Relaxed surfaces of PtGa5 (I4/mcm)

Miller indices refer to the conventional cell with roughly a = 6.4 Å, c = 10.0 Å. A slab's termination, or an adsorbate's site, needn't be the most stable one. Unless it was free, the lattice is the bulk crystal's, which may come from another functional.

A (110) slab (30 Ga and 6 Pt atoms), relaxed in r2SCAN with the first 12 atoms held:
36
Lattice="6.7227 0 0 -0.53 6.7018 0 0 0 26.5985" pbc="T T F"
Ga 3.451 1.699 11.672
Ga 6.368 1.652 11.672
Ga 1.421 3.575 11.672
Ga 1.145 6.478 11.672
Ga 5.66 4.088 12.981
Ga 3.629 5.964 12.981
Ga 0 0 13.954
Pt 4.91 1.675 13.954
Ga 3.096 3.351 13.954
Pt 1.283 5.026 13.954
Ga 2.563 0.737 14.926
Ga 0.533 2.613 14.926
Ga 4.901 0.4 6.851
Ga 4.918 2.951 6.851
Ga 0.013 4.917 6.851
Ga 2.554 5.135 6.851
Ga 2.601 0.702 8.513
Ga 0.495 2.649 8.513
Ga 3.211 3.475 8.902
Ga 6.078 6.578 8.902
Pt 4.91 1.675 9.516
Pt 1.283 5.026 9.516
Ga 5.624 4.122 10.353
Ga 3.665 5.931 10.353
Ga 5.083 0.212 16.228
Ga 4.736 3.139 16.228
Ga 2.755 4.969 16.228
Ga -0.189 5.084 16.228
Ga 2.519 0.778 17.56
Ga 0.577 2.573 17.56
Pt 4.91 1.675 18.388
Pt 1.283 5.026 18.388
Ga 0.144 0.156 18.938
Ga 2.952 3.195 18.938
Ga 5.643 4.103 19.037
Ga 3.646 5.949 19.037

A (001) slab (60 Ga and 12 Pt atoms), relaxed in r2SCAN:
72
Lattice="6.4522 0 0 0 12.9045 0 0 0 29.0325" pbc="T T F"
Ga 2.018 2.877 6.973
Ga 4.443 3.315 7.376
Ga 6.259 1.694 7.911
Ga 4.452 5.751 8.169
Ga 1.412 4.865 8.286
Ga 2.347 0.879 8.64
Ga 5.537 8.79 8.706
Ga 0.985 10.56 8.701
Ga 4.176 11.953 8.701
Ga 2.432 7.415 8.786
Pt 0.037 6.549 9.637
Pt 3.263 9.7 9.606
Pt 0.036 12.78 9.629
Pt 3.14 3.224 9.728
Ga 5.577 4.027 9.949
Ga 4.266 1.024 10.637
Ga 0.925 2.444 10.642
Ga 2.401 5.468 10.78
Ga 4.268 7.302 10.784
Ga 0.97 8.694 10.796
Ga 5.585 10.632 10.819
Ga 2.306 11.969 10.802
Ga 0.058 0.334 12.047
Ga 0.029 5.893 12.025
Ga 3.768 3.327 12.074
Ga 3.357 9.624 12.053
Ga 1.025 8.614 13.344
Ga 4.166 0.906 13.433
Ga 1.06 2.363 13.408
Ga 4.256 7.369 13.407
Ga 5.567 10.712 13.418
Ga 2.276 11.934 13.432
Ga 2.344 5.508 13.48
Ga 5.622 4.088 13.697
Pt 0.047 0 14.516
Pt 3.219 3.22 14.505
Pt 0.038 6.452 14.516
Pt 3.219 9.684 14.528
Ga 5.622 8.816 15.336
Ga 2.276 0.971 15.6
Ga 5.567 2.192 15.615
Ga 4.256 5.535 15.625
Ga 2.344 7.397 15.553
Ga 1.06 10.542 15.625
Ga 4.166 11.999 15.6
Ga 1.025 4.29 15.688
Ga 3.357 3.28 16.98
Ga 0.029 7.012 17.008
Ga 3.768 9.577 16.959
Ga 0.058 12.571 16.985
Ga 2.306 0.935 18.231
Ga 5.585 2.272 18.214
Ga 0.97 4.211 18.236
Ga 4.268 5.602 18.249
Ga 2.401 7.436 18.252
Ga 0.925 10.46 18.391
Ga 4.266 11.88 18.396
Ga 5.577 8.878 19.083
Pt 3.14 9.681 19.304
Pt 0.036 0.125 19.403
Pt 3.263 3.204 19.426
Pt 0.037 6.356 19.396
Ga 2.432 5.489 20.247
Ga 4.176 0.952 20.332
Ga 0.985 2.344 20.331
Ga 5.537 4.114 20.327
Ga 2.347 12.025 20.393
Ga 1.412 8.04 20.747
Ga 4.452 7.153 20.863
Ga 6.259 11.211 21.122
Ga 4.443 9.59 21.656
Ga 2.018 10.027 22.059

A (100) slab (40 Ga and 8 Pt atoms), relaxed in r2SCAN:
48
Lattice="6.4522 0 0 0 9.875 0 0 0 25.7493" pbc="T T F"
Ga 5.486 1.578 6.947
Ga 0.967 3.36 6.947
Ga 0.967 6.515 6.947
Ga 5.486 8.298 6.947
Ga 3.286 0 7.71
Ga 3.166 4.938 7.71
Pt 3.226 2.469 8.146
Pt 3.226 7.406 8.146
Ga 0.956 1.369 8.898
Ga 5.496 3.569 8.898
Ga 5.496 6.306 8.898
Ga 0.956 8.506 8.898
Ga 4.182 1.345 10.306
Ga 2.27 3.592 10.306
Ga 2.27 6.283 10.306
Ga 4.182 8.53 10.306
Ga 0.064 0 11.081
Ga 6.388 4.938 11.081
Pt 0 2.469 11.331
Pt 0 7.406 11.331
Ga 2.311 1.381 12.172
Ga 4.141 3.556 12.172
Ga 4.141 6.319 12.172
Ga 2.311 8.494 12.172
Ga 5.538 1.381 13.577
Ga 0.915 3.556 13.577
Ga 0.915 6.319 13.577
Ga 5.538 8.494 13.577
Pt 3.226 2.469 14.418
Pt 3.226 7.406 14.418
Ga 3.29 0 14.668
Ga 3.162 4.938 14.668
Ga 0.956 1.345 15.443
Ga 5.496 3.592 15.443
Ga 5.496 6.283 15.443
Ga 0.956 8.53 15.443
Ga 4.182 1.369 16.851
Ga 2.27 3.569 16.851
Ga 2.27 6.306 16.851
Ga 4.182 8.506 16.851
Pt 0 2.469 17.603
Pt 0 7.406 17.603
Ga 0.06 0 18.039
Ga 6.392 4.938 18.039
Ga 2.259 1.578 18.802
Ga 4.193 3.36 18.802
Ga 4.193 6.515 18.802
Ga 2.259 8.298 18.802

A (310) slab (60 Ga and 12 Pt atoms), relaxed in r2SCAN:
72
Lattice="9.875 0 0 -4.9375 10.2019 0 0 0 25.2917" pbc="T T F"
Ga 1.458 2.638 6.947
Ga 8.417 2.638 6.947
Ga 2.955 0.436 7.274
Ga 6.92 0.436 7.274
Ga 4.938 8.165 7.334
Ga 0 8.401 7.314
Ga -1.357 5.75 7.455
Ga 1.357 5.75 7.455
Pt -2.447 8.126 7.756
Pt 2.447 8.126 7.756
Ga 3.566 3.86 8.043
Ga 6.309 3.86 8.043
Ga 4.938 1.575 8.732
Ga 3.619 6.266 9.126
Ga 6.256 6.266 9.126
Ga 0 1.986 9.203
Ga -3.598 9.807 9.4
Ga 3.598 9.807 9.4
Pt 2.484 2.033 9.699
Pt 7.391 2.033 9.699
Ga -1.364 4.446 9.803
Ga 1.364 4.446 9.803
Ga -1.318 7.988 10.048
Ga 1.318 7.988 10.048
Ga 3.568 0.194 11.12
Ga 6.307 0.194 11.12
Ga 3.62 3.605 11.385
Ga 6.255 3.605 11.385
Pt -2.474 6.127 11.57
Pt 2.474 6.127 11.57
Ga -3.51 8.587 11.727
Ga 3.51 8.587 11.727
Ga 4.938 6.045 11.822
Ga 0 6.1 11.836
Ga 1.397 1.909 12.058
Ga 8.478 1.909 12.058
Ga -1.397 4.213 13.234
Ga 1.397 4.213 13.234
Ga 0 0.021 13.455
Ga 4.938 0.076 13.47
Ga -1.427 7.736 13.565
Ga 1.427 7.736 13.565
Pt -2.463 10.196 13.722
Pt 2.463 10.196 13.722
Ga 3.62 2.516 13.906
Ga 6.255 2.516 13.906
Ga 3.568 5.927 14.171
Ga 6.307 5.927 14.171
Ga -3.619 8.335 15.244
Ga 3.619 8.335 15.244
Ga 1.364 1.675 15.488
Ga 8.511 1.675 15.488
Pt 2.484 4.088 15.593
Pt 7.391 4.088 15.593
Ga -1.339 6.516 15.892
Ga 1.339 6.516 15.892
Ga 0 4.135 16.089
Ga -1.319 10.057 16.165
Ga 1.319 10.057 16.165
Ga 4.938 4.546 16.559
Ga 3.566 2.261 17.249
Ga 6.309 2.261 17.249
Pt -2.49 8.197 17.536
Pt 2.49 8.197 17.536
Ga 1.357 0.371 17.837
Ga 8.518 0.371 17.837
Ga 2.955 5.685 18.018
Ga 6.92 5.685 18.018
Ga 4.938 7.922 17.978
Ga 0 8.158 17.958
Ga -1.458 3.483 18.345
Ga 1.458 3.483 18.345
